Relaxed structures from a DFT study of TaCl5 adsorbed on Si(100)-(2×1), with one NH2 and one H on each dimer, and every NH2 on the same side of the row

They can include metastable forms and reference structures, such as a clean host or a free molecule. Learned potentials proposed many of the starting structures, and made any amorphous part.

A slab (Cl5H28N4Si56Ta), relaxed in r2SCAN+rVV10 with the first 32 atoms held:
94
Lattice="10.8715 0 0 0 10.8715 0 0 0 32" pbc="T T F"
H 0.806 0.806 5.006
H 6.239 0.804 5
H 1.912 1.912 5.006
H 7.35 1.914 5
H 3.524 3.524 5.006
H 8.957 3.522 5
H 4.63 4.63 5.006
H 10.068 4.632 5
H 0.804 6.239 5
H 6.242 6.242 5.006
H 7.348 7.348 5.006
H 1.914 7.35 5
H 3.522 8.957 5
H 8.959 8.959 5.006
H 4.632 10.068 5
H 10.066 10.066 5.006
Si 0 0 5.928
Si 5.436 0 5.928
Si 2.718 2.718 5.928
Si 8.154 2.718 5.928
Si 0 5.436 5.928
Si 5.436 5.436 5.928
Si 2.718 8.154 5.928
Si 8.154 8.154 5.928
Si 4.077 1.359 7.287
Si 9.513 1.359 7.287
Si 1.359 4.077 7.287
Si 6.795 4.077 7.287
Si 4.077 6.795 7.287
Si 9.513 6.795 7.287
Si 1.359 9.513 7.287
Si 6.795 9.513 7.287
Si 8.131 0.027 8.646
Si 5.464 2.703 8.642
Si 10.843 2.742 8.643
Si 8.164 5.414 8.647
Si 2.697 5.462 8.645
Si 0.029 8.136 8.641
Si 5.413 8.173 8.647
Si 2.741 10.837 8.64
Si 1.349 1.341 9.902
Si 4.093 4.092 9.92
Si 6.78 6.788 9.937
Si 9.522 9.519 9.915
Si 6.798 1.371 10.084
Si 9.499 4.075 10.08
Si 1.367 6.806 10.082
Si 4.074 9.503 10.087
Si 2.746 2.682 11.179
Si 8.179 8.139 11.214
Si 10.869 0.005 11.253
Si 5.416 5.449 11.293
Si 8.147 2.728 11.505
Si 10.868 5.441 11.451
Si 2.726 8.147 11.512
Si 5.442 10.869 11.463
Si 1.447 3.975 12.611
Si 4.01 1.426 12.708
Si 9.452 6.866 12.724
Si 6.896 9.44 12.668
Si 1.283 9.586 12.738
Si 9.584 1.294 12.753
Si 6.713 4.162 12.771
Si 4.154 6.747 12.828
Si 2.218 0.515 13.938
Si 0.534 2.245 13.933
Si 3.186 4.877 13.918
Si 10.355 8.67 13.941
Si 4.923 3.19 13.971
Si 7.661 5.965 13.968
Si 5.996 7.726 14
Si 8.623 10.383 13.964
H 2.592 0.164 15.344
H 5.282 2.746 15.344
H 10.736 8.274 15.335
H 8.088 5.594 15.351
H 1.76 6.036 15.376
N 2.316 5.19 15.51
N 8.012 10.859 15.507
N 0.28 2.862 15.554
H 1.618 4.425 15.588
N 5.812 8.438 15.574
H 5.251 9.282 15.601
H 10.282 3.336 15.764
H 7.484 10.153 16.008
H 8.602 0.513 16.136
H 0.565 2.302 16.346
H 5.511 7.826 16.324
Cl 5.247 5.396 16.722
Cl 2.9 7.676 17.174
Cl 3.13 3.049 17.538
Ta 3.079 5.381 17.64
Cl 0.804 5.319 18.153
Cl 3.788 5.613 19.797

A slab (Cl5H28N4Si56Ta), relaxed in r2SCAN+rVV10 with the first 32 atoms held:
94
Lattice="10.8715 0 0 0 10.8715 0 0 0 32" pbc="T T F"
H 0.806 0.806 5.006
H 6.239 0.804 5
H 1.912 1.912 5.006
H 7.35 1.914 5
H 3.524 3.524 5.006
H 8.957 3.522 5
H 4.63 4.63 5.006
H 10.068 4.632 5
H 0.804 6.239 5
H 6.242 6.242 5.006
H 7.348 7.348 5.006
H 1.914 7.35 5
H 3.522 8.957 5
H 8.959 8.959 5.006
H 4.632 10.068 5
H 10.066 10.066 5.006
Si 0 0 5.928
Si 5.436 0 5.928
Si 2.718 2.718 5.928
Si 8.154 2.718 5.928
Si 0 5.436 5.928
Si 5.436 5.436 5.928
Si 2.718 8.154 5.928
Si 8.154 8.154 5.928
Si 4.077 1.359 7.287
Si 9.513 1.359 7.287
Si 1.359 4.077 7.287
Si 6.795 4.077 7.287
Si 4.077 6.795 7.287
Si 9.513 6.795 7.287
Si 1.359 9.513 7.287
Si 6.795 9.513 7.287
Si 8.128 0.023 8.644
Si 5.451 2.69 8.642
Si 10.852 2.742 8.648
Si 8.19 5.412 8.641
Si 2.692 5.457 8.645
Si 0.018 8.125 8.64
Si 5.412 8.181 8.643
Si 2.74 10.861 8.648
Si 1.364 1.374 9.937
Si 4.062 4.062 9.92
Si 6.812 6.803 9.902
Si 9.506 9.503 9.913
Si 6.787 1.358 10.081
Si 9.525 4.082 10.091
Si 1.348 6.788 10.082
Si 4.079 9.524 10.081
Si 5.472 5.406 11.182
Si 0.013 10.845 11.214
Si 2.706 2.737 11.292
Si 8.146 8.159 11.251
Si 5.435 0.004 11.497
Si 8.159 2.711 11.464
Si 0.007 5.437 11.517
Si 2.712 8.154 11.455
Si 4.18 6.705 12.616
Si 9.592 1.262 12.67
Si 6.737 4.148 12.71
Si 9.43 6.875 12.741
Si 1.298 9.586 12.726
Si 3.997 1.433 12.757
Si 1.415 4.009 12.828
Si 6.865 9.445 12.755
Si 3.288 4.966 13.934
Si 7.638 5.938 13.95
Si 5.909 7.624 13.931
Si 10.371 8.667 13.944
Si 2.188 0.514 13.961
Si 0.418 2.202 13.995
Si 4.969 3.22 13.956
Si 8.677 10.389 13.968
H 2.571 0.074 15.339
H 5.417 2.83 15.321
H 10.749 8.292 15.345
H 7.993 5.571 15.354
N 10.519 2.603 15.476
N 2.989 5.814 15.54
H 2.111 6.327 15.45
N 5.274 7.884 15.545
N 8.41 0.054 15.607
H 3.724 6.547 15.594
H 4.815 8.763 15.745
H 7.673 0.731 15.761
H 9.921 1.884 15.87
H 0.14 3.11 16.198
H 5.835 7.608 16.341
H 8.373 10.223 16.333
Cl 2.782 2.891 16.721
Cl 5.265 4.949 17.386
Cl 0.626 5.283 17.426
Ta 2.949 5.026 17.678
Cl 3.092 7.292 18.227
Cl 2.904 4.27 19.831

A slab (Cl5H28N4Si56Ta), relaxed in r2SCAN+rVV10 with the first 32 atoms held:
94
Lattice="10.8715 0 0 0 10.8715 0 0 0 32" pbc="T T F"
H 0.806 0.806 5.006
H 6.239 0.804 5
H 1.912 1.912 5.006
H 7.35 1.914 5
H 3.524 3.524 5.006
H 8.957 3.522 5
H 4.63 4.63 5.006
H 10.068 4.632 5
H 0.804 6.239 5
H 6.242 6.242 5.006
H 7.348 7.348 5.006
H 1.914 7.35 5
H 3.522 8.957 5
H 8.959 8.959 5.006
H 4.632 10.068 5
H 10.066 10.066 5.006
Si 0 0 5.928
Si 5.436 0 5.928
Si 2.718 2.718 5.928
Si 8.154 2.718 5.928
Si 0 5.436 5.928
Si 5.436 5.436 5.928
Si 2.718 8.154 5.928
Si 8.154 8.154 5.928
Si 4.077 1.359 7.287
Si 9.513 1.359 7.287
Si 1.359 4.077 7.287
Si 6.795 4.077 7.287
Si 4.077 6.795 7.287
Si 9.513 6.795 7.287
Si 1.359 9.513 7.287
Si 6.795 9.513 7.287
Si 8.129 0.017 8.64
Si 5.453 2.696 8.648
Si 10.848 2.745 8.64
Si 8.177 5.414 8.645
Si 2.692 5.46 8.641
Si 0.026 8.129 8.645
Si 5.418 8.178 8.642
Si 2.742 10.853 8.647
Si 1.361 1.374 9.917
Si 4.064 4.08 9.922
Si 6.8 6.801 9.921
Si 9.509 9.506 9.917
Si 6.784 1.34 10.078
Si 9.516 4.078 10.083
Si 1.363 6.793 10.086
Si 4.091 9.518 10.082
Si 10.87 0.003 11.214
Si 5.43 5.444 11.226
Si 2.709 2.728 11.254
Si 8.165 8.146 11.254
Si 8.146 2.7 11.454
Si 0.014 5.427 11.49
Si 2.739 8.156 11.473
Si 5.44 10.861 11.51
Si 9.582 1.284 12.708
Si 3.993 1.438 12.739
Si 6.71 4.128 12.678
Si 4.16 6.727 12.741
Si 9.455 6.852 12.738
Si 1.298 9.598 12.684
Si 1.431 4.01 12.765
Si 6.883 9.417 12.77
Si 2.183 0.515 13.932
Si 4.933 3.232 13.936
Si 7.668 5.863 13.924
Si 10.425 8.648 13.93
Si 0.473 2.2 13.972
Si 3.246 4.945 13.986
Si 5.992 7.593 13.977
Si 8.706 10.342 13.95
Cl 5.377 10.696 15.173
H 2.478 0.136 15.346
H 5.327 2.9 15.339
H 8.025 5.361 15.282
H 0.037 8.307 15.299
N 10.836 2.405 15.624
N 3.023 5.43 15.643
H 7.932 0.923 15.664
N 5.561 7.998 15.715
N 8.283 10.838 15.662
H 10.144 3.113 15.835
H 4.58 8.266 15.766
H 2.28 6.079 15.865
H 9.135 0.001 16.224
H 0.671 2.401 16.347
H 5.636 7.15 16.277
H 3.073 4.717 16.358
Cl 8.252 7.983 16.373
Ta 6.702 9.715 16.953
Cl 6.349 1.105 17.715
Cl 5.05 8.978 18.398
Cl 8.236 9.829 18.748
